Relaxed crystal structures

SrCl2 (Fm-3m), relaxed in r2SCAN0:
{"group": "Fm-3m", "cell": {"a": 6.979}, "sites": [["Sr", "4a", 0, 0, 0], ["Cl", "8c", 0.25, 0.25, 0.25]]}

MgF2 (Fm-3m), relaxed in r2SCAN0:
{"group": "Fm-3m", "cell": {"a": 4.886}, "sites": [["Mg", "4a", 0, 0, 0], ["F", "8c", 0.25, 0.25, 0.25]]}

CdF2 (Fm-3m), relaxed in r2SCAN0:
{"group": "Fm-3m", "cell": {"a": 5.36}, "sites": [["Cd", "4a", 0, 0, 0], ["F", "8c", 0.25, 0.25, 0.25]]}
